Relaxed structures: PdSi on InGaAs2(110)

The contact is strained to fit the semiconductor's face, in one or more orientations, and the learned potential PET-MAD chose the terminations. DFT then relaxed each cell, with the semiconductor's middle held.

A periodic cell with two interfaces (As49Ga24In28Pd60Si50), relaxed in r2SCAN:
211
Lattice="0 5.9201 0 -16.6166 0 0 -2.6274 1.5198 43.1312" pbc="T T T"
As -14.54 1.363 1.038
As -10.385 1.363 1.038
As -6.231 1.363 1.038
As -2.077 1.363 1.038
Ga -16.617 5.92 1.038
Ga -12.462 5.92 1.038
Ga -8.308 5.92 1.038
Ga -4.154 5.92 1.038
In -14.54 2.96 3.116
In -10.385 2.96 3.116
In -6.231 2.96 3.116
In -2.077 2.96 3.116
As -16.617 4.557 3.116
As -12.462 4.557 3.116
As -8.308 4.557 3.116
As -4.154 4.557 3.116
As -14.54 1.363 5.193
As -10.385 1.363 5.193
As -6.231 1.363 5.193
As -2.077 1.363 5.193
Ga -16.617 5.92 5.193
Ga -12.462 5.92 5.193
Ga -8.308 5.92 5.193
Ga -4.154 5.92 5.193
As -12.471 4.538 7.216
As -8.32 4.509 7.166
As -16.622 4.563 7.24
As -4.155 4.56 7.236
In -10.411 2.905 7.342
In -6.231 2.914 7.347
In -14.541 2.916 7.351
In -2.083 2.924 7.373
Ga -8.385 5.88 9.191
Ga -12.388 5.842 9.301
Ga -4.223 5.834 9.381
Ga -16.557 5.878 9.36
As -10.372 1.392 9.519
As -14.491 1.405 9.568
As -6.305 1.381 9.553
As -2.101 1.427 9.684
In -15.468 3.954 10.932
In -2.151 4.075 10.862
In -8.747 3.971 10.999
In -5.458 3.956 10.979
As -12.203 4.09 11.179
Pd -7.038 1.952 12.031
Pd -13.774 2.079 12.027
Pd -10.544 2.121 11.992
Pd -17.188 1.894 12.066
Pd -3.702 1.897 12.077
Pd -10.54 5.069 12.838
Pd -17.104 5.008 12.9
Pd -3.776 4.983 12.915
Pd -13.796 5.067 12.867
Pd -7.096 5.073 12.921
Si -15.44 0.919 13.438
Si -12.14 0.945 13.445
Si -8.845 0.935 13.352
Si -2.136 0.793 13.531
Si -5.404 0.861 13.469
Si -7.137 3.062 14.226
Si -17.096 3.037 14.251
Si -3.809 3.006 14.269
Si -13.815 3.096 14.281
Si -10.452 3.099 14.251
Pd -15.421 4.958 15.149
Pd -8.848 4.981 15.101
Pd -5.441 4.931 15.182
Pd -2.148 4.895 15.209
Pd -12.139 4.994 15.169
Pd -15.458 1.989 15.739
Pd -12.125 2.029 15.716
Pd -8.796 2.007 15.698
Pd -5.496 1.977 15.723
Pd -2.129 1.966 15.736
Si -7.153 6.022 16.517
Si -10.465 6.057 16.545
Si -17.096 6.011 16.568
Si -3.807 6.016 16.58
Si -13.788 6.052 16.566
Si -8.8 3.896 17.334
Si -2.152 3.848 17.419
Si -15.457 3.879 17.374
Si -12.128 3.897 17.378
Si -5.477 3.854 17.384
Pd -17.106 1.995 18.139
Pd -13.787 2.021 18.118
Pd -10.459 2.024 18.109
Pd -7.151 1.999 18.105
Pd -3.809 1.993 18.122
Pd -13.798 4.964 18.845
Pd -10.456 4.965 18.828
Pd -7.144 4.952 18.818
Pd -3.825 4.945 18.86
Pd -17.099 4.95 18.858
Si -15.44 0.92 19.596
Si -12.121 0.928 19.576
Si -8.803 0.929 19.578
Si -5.489 0.917 19.574
Si -2.154 0.907 19.591
Si -3.817 3.05 20.422
Si -17.104 3.052 20.434
Si -13.787 3.063 20.42
Si -10.464 3.067 20.419
Si -7.143 3.057 20.412
Pd -15.443 4.941 21.212
Pd -12.126 4.949 21.185
Pd -8.8 4.946 21.179
Pd -5.488 4.942 21.187
Pd -2.153 4.938 21.205
Pd -15.436 1.98 21.876
Pd -12.132 1.988 21.866
Pd -8.806 1.983 21.872
Pd -5.474 1.98 21.864
Pd -2.159 1.976 21.868
Si -17.109 6.023 22.648
Si -10.463 6.031 22.633
Si -7.143 6.031 22.633
Si -3.827 6.017 22.645
Si -13.775 6.024 22.657
Si -8.804 3.87 23.448
Si -15.453 3.869 23.475
Si -12.151 3.876 23.462
Si -5.456 3.871 23.458
Si -2.148 3.865 23.469
Pd -17.108 1.989 24.253
Pd -13.793 1.996 24.267
Pd -10.479 1.994 24.257
Pd -7.129 1.99 24.256
Pd -3.811 1.992 24.255
Pd -7.133 4.951 24.846
Pd -17.113 4.973 24.912
Pd -13.801 4.971 24.921
Pd -10.472 4.954 24.854
Pd -3.801 4.965 24.908
Si -15.46 6.789 25.709
Si -12.138 6.794 25.706
Si -8.804 6.8 25.69
Si -5.465 6.79 25.7
Si -2.148 6.79 25.704
Si -10.43 3.065 26.549
Si -7.166 3.061 26.548
Si -17.115 3.105 26.551
Si -13.774 3.108 26.582
Si -3.83 3.1 26.57
Pd -8.796 4.791 27.082
Pd -5.515 4.813 27.144
Pd -15.475 4.839 27.236
Pd -12.084 4.821 27.163
Pd -2.141 4.839 27.23
Pd -15.464 1.945 27.827
Pd -2.149 1.943 27.827
Pd -8.799 1.94 27.896
Pd -12.093 1.977 27.86
Pd -5.503 1.973 27.858
As -10.806 6.286 29.476
As -6.873 6.3 29.461
In -17.157 4.531 29.551
As -2.696 6.143 29.637
In -8.839 4.417 29.669
In -12.932 4.499 29.656
In -4.765 4.485 29.658
As -15.01 6.134 29.652
As -17.161 2.904 31.638
Ga -15.118 1.516 31.749
Ga -10.955 1.478 31.7
Ga -6.755 1.479 31.695
Ga -2.584 1.511 31.744
As -8.854 2.844 31.737
As -13.017 2.861 31.697
As -4.687 2.858 31.703
In -17.162 4.478 33.748
In -13.015 4.483 33.772
In -8.855 4.486 33.796
In -4.693 4.484 33.775
As -15.091 6.082 33.812
As -10.936 6.074 33.791
As -6.773 6.074 33.788
As -2.616 6.082 33.81
As -17.164 2.894 35.846
Ga -15.092 1.527 35.879
Ga -10.938 1.519 35.869
Ga -6.774 1.518 35.868
Ga -2.62 1.526 35.878
As -13.014 2.886 35.854
As -8.856 2.876 35.862
As -4.699 2.884 35.855
In -17.167 4.48 37.939
In -13.013 4.48 37.939
In -8.859 4.48 37.939
In -4.704 4.48 37.939
As -15.09 6.077 37.939
As -10.936 6.077 37.939
As -6.781 6.077 37.939
As -2.627 6.077 37.939
Ga -15.09 1.52 40.016
Ga -10.936 1.52 40.016
Ga -6.781 1.52 40.016
Ga -2.627 1.52 40.016
As -17.167 2.882 40.016
As -13.013 2.882 40.016
As -8.859 2.882 40.016
As -4.704 2.882 40.016
In -17.167 4.48 42.093
In -13.013 4.48 42.093
In -8.859 4.48 42.093
In -4.704 4.48 42.093
As -15.09 6.077 42.093
As -10.936 6.077 42.093
As -6.781 6.077 42.093
As -2.627 6.077 42.093

A periodic cell with two interfaces (As36Ga18In18Pd35Si29), relaxed in r2SCAN:
136
Lattice="0 5.9201 0 -12.4624 0 0 -4.827 1.9629 38.169" pbc="T T T"
As -10.385 1.363 1.038
As -6.231 1.363 1.038
As -2.077 1.363 1.038
Ga -12.462 5.92 1.038
Ga -8.308 5.92 1.038
Ga -4.154 5.92 1.038
In -10.385 2.96 3.116
In -6.231 2.96 3.116
In -2.077 2.96 3.116
As -12.462 4.557 3.116
As -8.308 4.557 3.116
As -4.154 4.557 3.116
As -10.385 1.363 5.193
As -6.231 1.363 5.193
As -2.077 1.363 5.193
Ga -12.462 5.92 5.193
Ga -8.308 5.92 5.193
Ga -4.154 5.92 5.193
In -10.415 2.988 7.249
As -8.296 4.514 7.209
In -6.215 2.927 7.307
In -2.094 2.927 7.322
As -12.507 4.549 7.253
As -4.153 4.558 7.291
As -10.408 1.335 9.246
Ga -12.464 5.924 9.309
Ga -8.361 5.872 9.252
As -6.26 1.311 9.4
Ga -4.132 5.908 9.38
As -2.075 1.381 9.476
As -12.287 4.399 11.335
As -8.573 4.537 11.302
In -6.35 2.981 11.429
As -4.129 4.507 11.441
In -10.34 2.539 11.597
In -2.118 2.722 11.796
Pd -9.186 6.392 12.866
Si -11.375 5.77 13.18
Si -5.013 5.594 13.425
Pd -7.188 4.585 13.543
Pd -13.568 4.722 13.536
Pd -12.91 1.68 13.596
Pd -6.53 1.538 13.667
Si -5.717 3.407 14.941
Pd -4.145 1.473 15.015
Pd -10.507 1.567 15.022
Si -12.046 3.482 14.988
Pd -9.875 4.558 15.035
Si -8.198 6.448 15.034
Si -1.942 6.486 15.007
Pd -3.55 4.553 15.146
Si -8.956 2.681 16.498
Pd -7.343 4.587 16.544
Si -2.705 2.64 16.567
Pd -13.563 4.578 16.553
Si -11.29 5.659 16.617
Pd -12.871 1.635 16.653
Pd -6.642 1.646 16.658
Si -5.051 5.676 16.659
Pd -10.436 1.609 18.218
Si -12.084 3.509 18.23
Si -5.834 3.532 18.195
Pd -9.762 4.548 18.199
Pd -3.51 4.539 18.202
Si -14.385 6.446 18.23
Si -8.174 6.44 18.198
Pd -4.204 1.601 18.266
Pd -12.869 1.614 19.832
Pd -6.65 1.624 19.784
Si -8.941 2.689 19.828
Si -11.259 5.631 19.837
Si -5.039 5.625 19.829
Si -2.706 2.699 19.866
Pd -13.561 4.584 19.892
Pd -7.35 4.594 19.86
Pd -4.226 1.573 21.449
Si -5.839 3.472 21.421
Si -14.402 6.459 21.436
Si -8.141 6.496 21.432
Pd -10.424 1.61 21.459
Si -12.022 3.501 21.516
Pd -3.589 4.548 21.479
Pd -9.767 4.575 21.472
Pd -13.602 4.646 22.915
Pd -12.842 1.629 22.953
Pd -7.384 4.583 22.997
Pd -6.682 1.67 23.111
Si -15.068 2.693 23.083
Si -8.941 2.679 23.104
Si -11.285 5.684 23.099
Si -5.053 5.672 23.114
Pd -4.171 1.571 24.507
Pd -9.806 4.51 24.531
Pd -3.515 4.462 24.548
Si -5.786 3.466 24.569
Si -14.441 6.385 24.575
Pd -10.362 1.605 24.681
Si -8.268 6.378 24.697
Pd -12.335 5.658 25.303
Pd -6.133 5.726 25.407
As -11.236 3.526 26.453
Ga -13.166 1.801 26.595
As -15.278 3.188 26.648
Ga -8.961 2.109 26.751
As -6.801 3.375 26.781
Ga -4.877 1.705 26.966
In -15.14 4.834 28.73
In -11.059 4.942 28.726
In -6.937 5.033 28.849
As -13.132 6.546 28.813
As -9.022 6.611 28.801
As -4.761 6.413 29.038
As -11.069 3.356 30.85
Ga -13.136 1.95 30.902
Ga -9.009 1.989 30.92
As -15.187 3.333 30.892
As -6.927 3.333 30.873
Ga -4.809 2.01 30.96
In -15.212 4.923 32.976
In -11.058 4.923 32.976
In -6.904 4.923 32.976
As -13.135 6.52 32.976
As -8.981 6.52 32.976
As -4.827 6.52 32.976
Ga -13.135 1.963 35.053
Ga -8.981 1.963 35.053
Ga -4.827 1.963 35.053
As -15.212 3.326 35.053
As -11.058 3.326 35.053
As -6.904 3.326 35.053
In -15.212 4.923 37.131
In -11.058 4.923 37.131
In -6.904 4.923 37.131
As -13.135 6.52 37.131
As -8.981 6.52 37.131
As -4.827 6.52 37.131

A periodic cell with two interfaces (As52Ga24In28Pd60Si50), relaxed in r2SCAN:
214
Lattice="0 5.9201 0 -16.6166 0 0 0.7932 2.9825 43.3" pbc="T T T"
As -14.54 1.363 1.038
As -10.385 1.363 1.038
As -6.231 1.363 1.038
As -2.077 1.363 1.038
Ga -12.462 5.92 1.038
Ga -8.308 5.92 1.038
Ga -4.154 5.92 1.038
Ga 0 5.92 1.038
In -14.54 2.96 3.116
In -10.385 2.96 3.116
In -6.231 2.96 3.116
In -2.077 2.96 3.116
As -12.462 4.557 3.116
As -8.308 4.557 3.116
As -4.154 4.557 3.116
As 0 4.557 3.116
As -14.54 1.363 5.193
As -10.385 1.363 5.193
As -6.231 1.363 5.193
As -2.077 1.363 5.193
Ga -12.462 5.92 5.193
Ga -8.308 5.92 5.193
Ga -4.154 5.92 5.193
Ga 0 5.92 5.193
As -4.147 4.537 7.249
As -0.008 4.535 7.241
In -2.08 2.944 7.28
In -14.544 2.978 7.267
In -10.384 2.978 7.282
In -6.224 2.973 7.271
As -12.457 4.577 7.253
As -8.311 4.574 7.255
As -2.077 1.225 9.266
As -14.58 1.347 9.312
As -6.186 1.326 9.308
Ga -12.43 6.023 9.26
Ga -8.339 6.007 9.274
Ga -4.163 5.801 9.382
Ga 0.018 5.817 9.358
As -10.381 1.499 9.455
As -12.657 4.725 11.295
As -8.102 4.7 11.308
As -0.114 4.467 11.443
In -2.034 2.479 11.501
In -14.426 2.725 11.519
In -6.338 2.691 11.514
As -4.038 4.423 11.46
In -10.395 3.054 11.645
Pd -7.146 6.546 13.262
Pd -3.759 6.503 13.29
Pd -0.467 6.508 13.283
Pd -13.677 6.553 13.256
Pd -10.414 6.661 13.343
Pd -2.115 4.252 13.543
Pd -15.389 4.259 13.594
Pd -12.037 4.251 13.646
Pd -5.444 4.256 13.595
Pd -8.79 4.256 13.65
Si -15.377 1.939 14.242
Si -5.454 1.938 14.258
Si -2.111 1.94 14.304
Si -12.089 1.982 14.335
Si -8.738 1.982 14.336
Si -13.739 4.927 15.192
Si -7.089 4.923 15.202
Si -3.757 4.907 15.173
Si -0.46 4.906 15.17
Si -10.416 4.96 15.241
Pd -13.729 1.212 16.182
Pd -7.096 1.212 16.183
Pd -3.771 1.197 16.166
Pd -0.438 1.196 16.153
Pd -10.423 1.228 16.259
Pd -15.407 3.472 16.266
Pd -12.085 3.488 16.317
Pd -8.752 3.488 16.32
Pd -5.418 3.474 16.273
Pd -2.107 3.469 16.267
Si -15.392 5.741 17.289
Si -5.433 5.743 17.296
Si -2.102 5.749 17.296
Si -12.087 5.755 17.331
Si -8.752 5.762 17.326
Si -13.747 2.767 18.09
Si -10.423 2.796 18.133
Si -7.086 2.772 18.09
Si -3.765 2.77 18.072
Si -0.436 2.765 18.064
Pd -7.074 6.46 19.145
Pd -3.762 6.453 19.123
Pd -0.433 6.454 19.125
Pd -15.4 4.174 19.175
Pd -12.107 4.187 19.202
Pd -8.738 4.189 19.191
Pd -5.423 4.176 19.175
Pd -2.096 4.176 19.166
Pd -13.76 6.462 19.157
Pd -10.425 6.462 19.166
Si -15.413 1.942 20.193
Si -12.092 1.939 20.198
Si -8.75 1.938 20.185
Si -5.415 1.935 20.184
Si -2.094 1.935 20.16
Si -13.751 4.896 21.037
Si -10.428 4.896 21.017
Si -7.093 4.899 21.018
Si -3.751 4.9 21
Si -0.433 4.903 21.005
Pd -5.416 3.503 22.035
Pd -2.086 3.504 22.041
Pd -13.747 7.138 22.031
Pd -10.421 7.138 22.026
Pd -3.736 7.147 21.998
Pd -0.446 7.135 22.023
Pd -7.104 7.151 22.012
Pd -15.412 3.496 22.07
Pd -12.082 3.496 22.075
Pd -8.769 3.503 22.057
Si -15.408 5.728 23.132
Si -12.079 5.733 23.129
Si -8.759 5.736 23.114
Si -2.099 5.728 23.113
Si -5.42 5.758 23.071
Si -13.742 2.793 23.902
Si -10.413 2.787 23.906
Si -7.093 2.805 23.877
Si -3.756 2.797 23.872
Si -0.453 2.786 23.909
Pd -5.421 4.189 24.948
Pd -13.74 6.435 24.935
Pd -10.43 6.44 24.934
Pd -0.435 6.437 24.937
Pd -7.09 6.452 24.887
Pd -3.762 6.452 24.891
Pd -15.405 4.161 25.047
Pd -12.075 4.162 25.039
Pd -8.75 4.177 25.022
Pd -2.116 4.176 25.024
Si -15.387 1.953 26.034
Si -12.092 1.955 26.034
Si -8.757 1.97 26.004
Si -5.428 2.001 25.976
Si -2.102 1.972 26.013
Si -13.736 4.909 26.901
Si -7.104 4.945 26.866
Si -3.755 4.946 26.874
Si -10.396 4.908 26.954
Si -0.466 4.906 26.958
Pd -10.404 7.228 27.611
Pd -7.066 7.217 27.559
Pd -3.797 7.215 27.567
Pd -0.455 7.224 27.614
Pd -13.737 7.219 27.661
Pd -15.379 3.555 27.92
Pd -12.095 3.555 27.923
Pd -8.698 3.601 27.945
Pd -5.431 3.706 27.866
Pd -2.163 3.601 27.954
In -5.433 6.029 29.562
In -13.747 5.461 29.714
In -9.474 5.686 29.692
In -1.404 5.694 29.693
As -15.706 7.432 29.761
As -11.778 7.419 29.761
As -7.707 7.696 29.91
As -3.161 7.711 29.913
Ga -15.836 2.872 31.849
Ga -11.654 2.87 31.846
As -5.436 4.487 31.761
Ga -7.483 3.082 31.949
As -9.633 4.323 31.904
As -1.24 4.326 31.905
Ga -3.39 3.085 31.957
As -13.744 4.208 31.952
In -13.744 5.926 33.944
In -9.593 5.966 33.944
In -5.437 5.986 33.917
In -1.279 5.967 33.946
As -15.812 7.523 33.979
As -11.676 7.523 33.977
As -7.512 7.576 33.973
As -3.36 7.575 33.976
Ga -15.824 2.988 36.035
Ga -11.665 2.988 36.035
Ga -7.509 2.998 36.047
Ga -3.365 2.998 36.048
As -13.744 4.341 36.033
As -9.587 4.355 36.023
As -5.437 4.37 36.004
As -1.286 4.355 36.024
In -13.746 5.942 38.107
In -9.592 5.942 38.107
In -5.438 5.942 38.107
In -1.284 5.942 38.107
As -15.823 7.54 38.107
As -11.669 7.54 38.107
As -7.515 7.54 38.107
As -3.361 7.54 38.107
Ga -15.823 2.982 40.184
Ga -11.669 2.982 40.184
Ga -7.515 2.982 40.184
Ga -3.361 2.982 40.184
As -13.746 4.345 40.184
As -9.592 4.345 40.184
As -5.438 4.345 40.184
As -1.284 4.345 40.184
In -13.746 5.942 42.262
In -9.592 5.942 42.262
In -5.438 5.942 42.262
In -1.284 5.942 42.262
As -15.823 7.54 42.262
As -11.669 7.54 42.262
As -7.515 7.54 42.262
As -3.361 7.54 42.262

A periodic cell with two interfaces (As48Ga24In24Pd50Si44), relaxed in r2SCAN:
190
Lattice="0 5.9201 0 -16.6166 0 0 -6.0721 -0.4988 39.0614" pbc="T T T"
Ga -16.617 0 1.038
Ga -12.462 0 1.038
Ga -8.308 0 1.038
Ga -4.154 0 1.038
As -14.54 1.363 1.038
As -10.385 1.363 1.038
As -6.231 1.363 1.038
As -2.077 1.363 1.038
In -14.539 2.96 3.116
In -10.385 2.96 3.116
In -6.231 2.96 3.116
In -2.077 2.96 3.116
As -16.617 4.557 3.116
As -12.462 4.557 3.116
As -8.308 4.557 3.116
As -4.154 4.557 3.116
Ga -16.617 0 5.193
Ga -12.462 0 5.193
Ga -8.308 0 5.193
Ga -4.154 0 5.193
As -14.54 1.363 5.193
As -10.385 1.363 5.193
As -6.231 1.363 5.193
As -2.077 1.363 5.193
In -14.504 3.006 7.241
As -16.624 4.527 7.243
As -4.206 4.456 7.172
As -12.408 4.566 7.248
In -10.371 2.92 7.335
In -6.335 2.949 7.288
In -2.082 2.918 7.315
As -8.36 4.606 7.298
Ga -4.303 -0.079 9.169
As -14.476 1.346 9.245
Ga -16.471 -0.11 9.35
Ga -12.391 0.034 9.297
As -2.094 1.094 9.264
Ga -8.366 0.064 9.398
As -6.284 1.408 9.389
As -10.402 1.538 9.571
As -4.495 4.384 11.228
In -2.896 2.269 11.391
As -16.182 4.319 11.374
In -14.032 2.592 11.497
As -12.574 4.854 11.501
As -8.315 4.916 11.63
In -6.705 2.781 11.726
In -10.431 3.32 11.814
Pd -1.937 4.748 11.893
Pd -13.14 0.767 13.31
Pd -7.559 0.795 13.278
Si -15.11 5.351 13.284
Si -3.992 5.399 13.319
Pd -10.251 1.157 13.364
Si -17.652 3.234 13.411
Pd -15.841 1.678 13.492
Pd -4.814 1.704 13.499
Pd -18.666 1.033 13.576
Si -8.635 2.263 14.774
Si -11.486 0.157 15.047
Si -5.998 0.237 14.95
Si -14.04 2.293 14.961
Pd -10.554 3.769 14.984
Pd -7.812 4.518 14.996
Si -16.922 0.26 15.094
Si -3.152 2.405 15.137
Pd -15.985 3.922 15.095
Pd -4.97 3.988 15.142
Pd -18.802 4.625 15.062
Pd -13.32 4.552 15.117
Si -9.489 5.15 16.645
Pd -7.715 0.919 16.683
Pd -4.947 1.633 16.729
Si -12.205 3.204 16.748
Si -6.799 3.221 16.689
Pd -18.744 0.949 16.807
Pd -13.198 0.923 16.835
Pd -10.445 1.531 16.829
Pd -15.938 1.653 16.815
Si -17.774 3.257 16.816
Si -3.96 5.303 16.848
Si -15.016 5.255 16.851
Si -11.429 0.212 18.55
Si -5.957 0.29 18.52
Si -8.643 2.254 18.497
Pd -10.48 3.861 18.521
Pd -4.965 3.891 18.537
Pd -7.731 4.565 18.524
Si -16.982 0.282 18.562
Si -14.211 2.293 18.577
Si -3.157 2.294 18.558
Pd -16.039 3.901 18.616
Pd -18.805 4.596 18.601
Pd -13.251 4.562 18.555
Pd -18.759 0.941 20.338
Pd -13.188 0.915 20.319
Pd -7.674 0.908 20.336
Pd -15.985 1.628 20.339
Pd -10.426 1.607 20.277
Pd -4.918 1.615 20.322
Si -12.24 3.221 20.322
Si -6.725 3.234 20.319
Si -9.472 5.206 20.317
Si -15.014 5.255 20.35
Si -3.953 5.25 20.326
Si -17.808 3.247 20.395
Si -17.004 0.296 22.133
Si -11.4 0.267 22.08
Si -5.903 0.257 22.127
Si -19.774 2.268 22.125
Si -14.214 2.301 22.056
Si -8.683 2.28 22.073
Pd -16.029 3.901 22.114
Pd -10.49 3.879 22.099
Pd -4.947 3.915 22.052
Pd -13.253 4.567 22.096
Pd -7.712 4.548 22.151
Pd -18.805 4.58 22.215
Pd -13.184 0.926 23.742
Pd -7.674 0.955 23.781
Pd -4.887 1.636 23.798
Pd -15.93 1.617 23.91
Pd -10.414 1.623 23.888
Si -17.742 3.189 23.934
Si -12.266 3.224 23.925
Si -9.433 5.25 23.862
Si -15.019 5.284 23.874
Si -4.013 5.301 23.913
Pd -18.763 0.965 23.962
Si -6.758 3.195 23.991
Si -11.446 0.202 25.524
Si -14.147 2.387 25.527
Pd -10.511 3.908 25.521
Pd -5.068 3.897 25.474
Pd -18.903 4.5 25.51
Si -17.066 0.196 25.56
Si -19.934 2.304 25.64
Si -8.666 2.33 25.639
Pd -16.01 3.92 25.552
Pd -13.318 4.664 25.604
Pd -7.763 4.595 25.694
As -13.154 1.051 27.245
Pd -10.675 1.663 27.203
Ga -5.798 5.385 27.303
As -7.996 0.941 27.456
As -20.508 1.064 27.62
Ga -9.844 5.165 27.559
Ga -14.861 5.057 27.66
As -16.656 0.792 27.822
Ga -18.675 5.325 27.876
In -12.251 2.351 29.548
As -6.046 4.226 29.617
In -8.03 2.502 29.678
As -10.182 4.026 29.697
In -20.708 2.513 29.768
In -16.464 2.543 29.78
As -14.313 3.999 29.785
As -18.599 4.014 29.899
As -12.281 0.869 31.735
As -20.643 0.868 31.8
As -16.45 0.856 31.786
As -8.136 0.878 31.752
Ga -14.362 5.43 31.809
Ga -10.213 5.417 31.791
Ga -6.078 5.412 31.791
Ga -18.55 5.466 31.855
In -20.612 2.461 33.869
In -16.457 2.461 33.869
In -12.303 2.461 33.869
In -8.149 2.461 33.869
As -18.534 4.059 33.869
As -14.38 4.059 33.869
As -10.226 4.059 33.869
As -6.072 4.059 33.869
As -20.612 0.864 35.946
As -16.457 0.864 35.946
As -12.303 0.864 35.946
As -8.149 0.864 35.946
Ga -18.534 5.421 35.946
Ga -14.38 5.421 35.946
Ga -10.226 5.421 35.946
Ga -6.072 5.421 35.946
In -20.612 2.461 38.023
In -16.457 2.461 38.023
In -12.303 2.461 38.023
In -8.149 2.461 38.023
As -18.534 4.059 38.023
As -14.38 4.059 38.023
As -10.226 4.059 38.023
As -6.072 4.059 38.023
